Relaxed point defects in MgP2 (Pna21)

Each is one defect in a periodic cell, named by the atoms that it adds and removes. Nearby atoms may have rearranged, and its site needn't be the most stable one. Unless it was free, the lattice is the bulk crystal's, which may come from another functional.

Sc in place of one P atom (Mg16P31Sc, charge -2), loosely relaxed in r2SCAN:
48
Lattice="0 10.7454 0 -9.8448 5.3727 0 0 5.3727 10.4855" pbc="T T T"
Mg -3.482 1.968 0.051
Mg -3.153 7.358 0.116
Mg -8.472 11.379 0.055
Mg -7.763 5.989 0.293
P -0.842 4.85 0.369
Sc -0.027 2.574 0.593
P -9.624 14.842 0.757
P -4.728 4.082 0.859
P -4.825 9.374 0.851
P -3.664 10.909 1.876
P -8.603 13.274 1.86
P -3.774 5.677 1.987
Mg -6.756 8.28 2.353
Mg -1.471 4.988 2.749
Mg -1.244 10.367 2.708
Mg -6.301 13.924 2.68
P -9.733 7.21 3.198
P -0.057 7.025 3.427
P -4.963 11.854 3.413
P -5.121 6.578 3.471
P -1.291 3.078 4.431
P -6.154 10.322 4.359
P -6.232 15.758 4.49
P -1.15 8.496 4.583
Mg -8.359 11.317 5.185
Mg -8.496 16.769 5.168
Mg -3.477 7.494 5.298
Mg -3.483 12.846 5.288
P -0.056 4.053 5.964
P -4.891 9.476 6.016
P -4.943 14.833 6.036
P -9.713 14.718 6.22
P -8.671 18.667 6.938
P -3.573 10.907 7.019
P -8.433 13.149 6.987
P -3.812 16.34 7.085
Mg -1.453 4.972 7.948
Mg -6.388 8.538 7.856
Mg -6.241 13.875 8.01
Mg -1.363 10.005 8.3
P -9.827 17.725 8.553
P -4.698 11.881 8.672
P -9.354 12.012 8.708
P -5.079 17.246 8.695
P -1.537 7.368 8.923
P -5.846 10.327 9.637
P -1.054 13.883 9.684
P -6.16 15.718 9.815

Sc in place of one P atom (Mg16P31Sc), relaxed in r2SCAN:
48
Lattice="0 10.7454 0 -9.8448 5.3727 0 0 5.3727 10.4855" pbc="T T T"
Mg -8.344 5.828 0.091
Mg -3.44 7.46 0.052
Mg -8.501 11.656 0.305
P -0.068 9.362 0.745
P -4.87 4.17 0.772
P -4.91 9.454 0.82
P -3.539 5.55 1.778
P -8.519 7.717 1.833
P -3.808 11.029 1.815
Mg -0.93 4.69 2.009
P -8.667 13.47 1.99
Mg -6.28 8.45 2.726
Mg -1.519 10.231 2.661
Mg -6.319 14.074 2.689
P -0.074 6.911 3.342
P -9.843 17.58 3.339
P -4.695 6.557 3.41
P -5.06 11.944 3.4
P -1.211 3.055 4.188
P -6.01 15.928 4.44
P -1.207 8.382 4.504
P -6.168 10.414 4.465
Mg -3.441 12.943 5.143
Mg -8.457 11.298 5.226
Mg -8.339 16.702 5.208
Mg -3.415 7.489 5.406
P -0.098 3.942 5.908
P -4.864 9.535 6.037
P -9.755 14.689 6.025
P -4.865 14.904 6.019
P -8.7 18.596 6.944
P -3.714 11.097 6.988
P -8.7 13.147 7.151
P -3.834 16.382 7.235
Mg -6.452 8.636 7.843
Mg -1.486 10.254 7.84
Mg -6.325 13.919 7.832
Mg -1.509 15.501 7.899
P -4.92 11.981 8.63
P -9.792 17.579 8.612
P -0.131 6.822 8.708
P -5.264 17.241 8.686
P -1.461 8.379 9.569
P -6.092 10.48 9.646
P -1.188 13.646 9.672
P -6.331 15.7 9.834
Sc -8.901 14.245 10.09
Mg -3.65 7.471 10.45

Sc in place of one P atom (Mg16P31Sc, charge +2), loosely relaxed in r2SCAN:
48
Lattice="0 10.7454 0 -9.8448 5.3727 0 0 5.3727 10.4855" pbc="T T T"
Mg -3.456 2.174 0.107
Mg -3.536 7.582 0.082
P -9.504 9.259 0.731
P -4.954 4.183 0.763
Sc -9.028 6.782 0.761
P -9.83 14.78 0.776
P -4.901 9.59 0.874
P -3.713 5.636 1.791
P -8.664 13.259 1.806
P -3.694 11.077 1.915
Mg -1.342 4.812 2.535
Mg -6.377 14.008 2.678
Mg -6.409 8.6 2.764
Mg -1.355 10.393 2.841
P -0.09 6.941 3.341
P -4.959 6.575 3.365
P -9.432 6.918 3.352
P -4.951 12.03 3.464
P -1.045 2.9 4.295
P -1.175 8.43 4.481
P -6.13 10.528 4.476
P -6.087 15.831 4.469
Mg -3.474 7.596 5.201
Mg -8.404 11.367 5.193
Mg -3.376 12.908 5.299
Mg -8.301 16.671 5.367
P -9.832 9.333 5.927
P -4.863 9.585 6.019
P -4.82 14.93 6.031
P -9.769 14.685 6.085
P -3.752 5.78 7.015
P -8.578 13.161 7.061
P -3.76 11.058 7.165
P -8.661 18.693 7.172
Mg -1.598 4.872 7.732
Mg -6.156 8.64 7.924
Mg -1.467 10.187 7.947
Mg -6.343 14.077 7.922
P -0.005 6.793 8.554
P -5.033 12.042 8.69
P -0.112 12.313 8.676
P -4.881 17.383 8.703
Mg -8.633 9.86 9.069
P -1.276 13.862 9.663
P -6.085 15.924 9.736
P -1.044 8.259 9.806
P -6.288 10.683 9.856
Mg -8.362 16.781 10.482

Sc in place of one P atom (Mg16P31Sc, charge +4), loosely relaxed in r2SCAN:
48
Lattice="0 10.7454 0 -9.8448 5.3727 0 0 5.3727 10.4855" pbc="T T T"
Mg -3.277 2.139 0.039
Mg -3.501 7.644 0.045
P -5.009 4.159 0.783
P -4.932 9.604 0.771
P -9.688 14.76 0.813
P -8.919 8.017 1.328
Sc -7.551 5.634 1.698
P -3.862 5.727 1.792
P -3.698 11.056 1.779
P -8.654 13.181 1.853
Mg -6.619 8.913 2.525
Mg -1.439 10.358 2.625
Mg -6.297 13.756 2.741
Mg -1.743 5.023 3.042
P -9.787 7.069 3.078
P -5.288 6.699 3.191
P -0.122 6.966 3.423
P -4.796 11.963 3.458
P -6.341 15.907 4.304
P -1.282 8.506 4.4
P -1.111 2.983 4.472
P -6.12 10.587 4.463
Mg -3.626 7.693 5.121
Mg -8.381 11.443 5.251
Mg -8.506 16.87 5.286
Mg -3.401 12.861 5.378
P -5.007 14.925 5.848
P -9.77 9.382 6.005
P -0.074 9.454 6.015
P -4.934 9.619 6.051
P -3.862 5.728 6.817
P -8.722 13.294 6.994
P -3.739 11.019 7.224
P -8.661 18.689 7.232
Mg -1.663 4.947 7.707
Mg -6.446 14.066 7.84
Mg -6.214 8.601 7.918
Mg -1.407 10.102 8.108
P -0.123 6.892 8.465
P -4.837 17.376 8.612
P -5.01 12.087 8.676
P -0.152 12.331 8.713
Mg -8.669 10.141 9.058
P -6.087 15.927 9.626
P -1.215 13.938 9.695
P -6.22 10.643 9.781
P -0.688 8.175 10.126
Mg -8.276 16.875 10.418

Sc in place of one P atom (Mg16P31Sc, charge -1, atomic moments summing to 0.4 μB), loosely relaxed in r2SCAN:
48
Lattice="0 10.7454 0 -9.8448 5.3727 0 0 5.3727 10.4855" pbc="T T T"
Mg -8.283 5.899 0.032
Mg -3.458 7.467 0.055
Mg -8.488 11.651 0.32
P -0.028 9.408 0.727
P -4.852 4.152 0.786
P -4.93 9.468 0.805
P -3.528 5.542 1.788
P -8.495 7.673 1.829
P -3.797 11.031 1.807
Mg -0.897 4.663 1.984
P -8.665 13.483 1.979
Mg -1.499 10.256 2.647
Mg -6.282 8.441 2.697
Mg -6.32 14.073 2.687
P -0.077 6.919 3.327
P -4.701 6.541 3.418
P -5.052 11.942 3.396
P -0.014 12.238 3.351
P -1.231 3.084 4.21
P -6.173 10.412 4.447
P -6.029 15.917 4.447
P -1.22 8.393 4.486
Mg -8.46 11.314 5.227
Mg -3.461 12.956 5.155
Mg -8.363 16.702 5.202
Mg -3.418 7.478 5.405
P -0.09 3.952 5.926
P -4.871 9.526 6.023
P -9.774 14.687 6.022
P -4.927 14.873 6.052
P -3.71 11.082 6.98
P -8.702 18.589 6.954
P -8.719 13.157 7.163
P -3.845 16.359 7.223
Mg -6.436 8.604 7.838
Mg -1.487 10.252 7.847
Mg -6.366 13.883 7.931
Mg -1.519 15.505 7.905
P -4.922 11.945 8.634
P -9.796 17.575 8.628
P -0.176 6.838 8.703
P -5.22 17.267 8.707
P -1.469 8.413 9.595
P -6.07 10.418 9.638
P -1.182 13.66 9.69
P -6.343 15.723 9.8
Sc -8.859 14.237 10.05
Mg -3.622 7.471 10.455

Sc in place of one P atom (Mg16P31Sc, charge +1, atomic moments summing to 0.5 μB), loosely relaxed in r2SCAN:
48
Lattice="0 10.7454 0 -9.8448 5.3727 0 0 5.3727 10.4855" pbc="T T T"
Mg -8.354 6.076 0.052
P -4.915 4.106 0.694
P -4.793 9.492 0.703
P -9.65 14.622 0.684
P -3.555 5.472 1.681
P -3.643 11.038 1.687
P -8.615 13.016 1.701
Sc -0.7 4.042 1.828
P -8.47 7.915 1.859
Mg -1.397 10.134 2.501
Mg -6.214 8.613 2.642
Mg -6.376 13.903 2.559
P -0.109 6.59 3.136
P -0.045 12.274 3.23
P -4.759 6.531 3.304
P -4.86 11.976 3.302
Mg -2.701 5.085 4.139
P -1.187 8.154 4.264
P -6.057 15.847 4.313
P -1.17 2.982 4.418
P -6.097 10.54 4.351
Mg -8.417 11.299 5.135
Mg -8.403 16.65 5.127
Mg -3.407 12.745 5.225
Mg -3.494 7.724 5.289
P -9.785 14.542 5.812
P -4.744 14.922 5.858
P -9.754 9.28 5.962
P -4.968 9.595 6.003
P -3.659 5.701 6.976
P -3.698 11.001 7.037
P -8.655 13.116 7.028
P -8.615 18.471 6.969
Mg -1.419 10.151 7.767
Mg -6.317 13.913 7.775
Mg -1.359 4.922 7.886
Mg -6.422 8.622 7.891
P -0.03 12.189 8.528
P -4.883 11.972 8.623
P -4.982 17.31 8.56
P -0.059 6.995 8.712
P -1.103 13.739 9.599
P -6.083 15.753 9.593
P -1.167 8.621 9.748
P -6.127 10.523 9.651
Mg -3.41 7.572 10.334
Mg -8.454 16.467 10.411
Mg -3.332 12.857 10.454

Sc in place of one P atom (Mg16P31Sc, charge +3, atomic moments summing to 0.5 μB), loosely relaxed in r2SCAN:
48
Lattice="0 10.7454 0 -9.8448 5.3727 0 0 5.3727 10.4855" pbc="T T T"
Mg -8.327 11.393 0.043
Mg -3.5 2.193 0.109
Mg -3.538 7.583 0.067
P -5.003 4.194 0.75
Sc -8.817 6.652 0.658
P -9.463 9.142 0.81
P -9.819 14.758 0.778
P -4.868 9.602 0.866
P -3.738 5.635 1.76
P -8.665 13.24 1.829
P -3.7 11.108 1.911
Mg -1.387 4.834 2.561
Mg -6.379 14.004 2.687
Mg -6.313 8.65 2.782
Mg -1.361 10.44 2.771
P -9.426 7.05 3.243
P -4.952 6.574 3.355
P -0.114 6.957 3.359
P -4.947 12.048 3.471
P -1.056 2.895 4.313
P -1.19 8.487 4.458
P -6.129 10.556 4.494
P -6.085 15.841 4.456
Mg -3.473 7.617 5.195
Mg -8.418 11.37 5.203
Mg -3.401 12.896 5.326
Mg -8.295 16.703 5.319
P -9.83 9.311 5.95
P -4.865 9.599 6.024
P -4.822 14.947 6.025
P -9.789 14.717 6.086
P -3.764 5.799 7.014
P -8.596 13.185 7.061
P -3.776 11.057 7.206
P -8.657 18.645 7.161
Mg -1.627 15.596 7.741
Mg -6.16 8.636 7.907
Mg -6.35 14.096 7.902
Mg -1.478 10.182 7.971
P -9.836 12.158 8.571
P -5.069 12.06 8.694
P -0.092 12.275 8.705
P -4.904 17.383 8.702
Mg -8.67 9.775 9.021
P -1.26 13.839 9.663
P -6.078 15.91 9.745
P -6.342 10.699 9.848
P -1.021 8.183 9.904

Sc in place of one P atom (Mg16P31Sc, charge -3, atomic moments summing to 0.4 μB), loosely relaxed in r2SCAN:
48
Lattice="0 10.7454 0 -9.8448 5.3727 0 0 5.3727 10.4855" pbc="T T T"
Mg -3.355 2.082 0.131
Mg -3.225 7.394 0.119
Mg -8.525 11.262 0.075
P -0.962 4.822 0.364
Mg -7.807 5.956 0.387
Sc -0.039 2.573 0.576
P -9.632 14.769 0.725
P -4.795 4.109 0.867
P -4.869 9.386 0.874
P -3.652 10.921 1.862
P -8.641 13.2 1.855
P -3.819 5.7 1.994
Mg -6.847 8.285 2.37
Mg -1.53 4.926 2.75
Mg -1.196 10.419 2.653
Mg -6.345 13.917 2.684
P -9.579 7.216 3.14
P -0.113 6.988 3.431
P -4.932 11.888 3.412
P -5.155 6.603 3.486
P -6.148 10.364 4.35
P -1.214 3.029 4.435
P -1.158 8.522 4.548
P -6.226 15.749 4.503
Mg -8.366 11.317 5.179
Mg -8.482 16.772 5.163
Mg -3.481 7.523 5.285
Mg -3.449 12.868 5.286
P -0.007 4.022 5.98
P -4.912 9.497 6.01
P -4.916 14.853 6.054
P -9.718 14.727 6.204
P -8.403 13.173 6.944
P -3.596 10.921 7.026
P -8.642 18.627 6.971
P -3.761 16.366 7.079
Mg -1.402 4.956 7.943
Mg -6.359 8.522 7.879
Mg -6.245 13.916 8.021
Mg -1.384 9.977 8.288
P -9.834 17.666 8.553
P -4.735 11.897 8.671
P -9.291 12.019 8.69
P -4.971 17.289 8.738
P -1.495 7.33 8.875
P -5.899 10.355 9.637
P -1.085 13.826 9.661
P -6.139 15.775 9.804
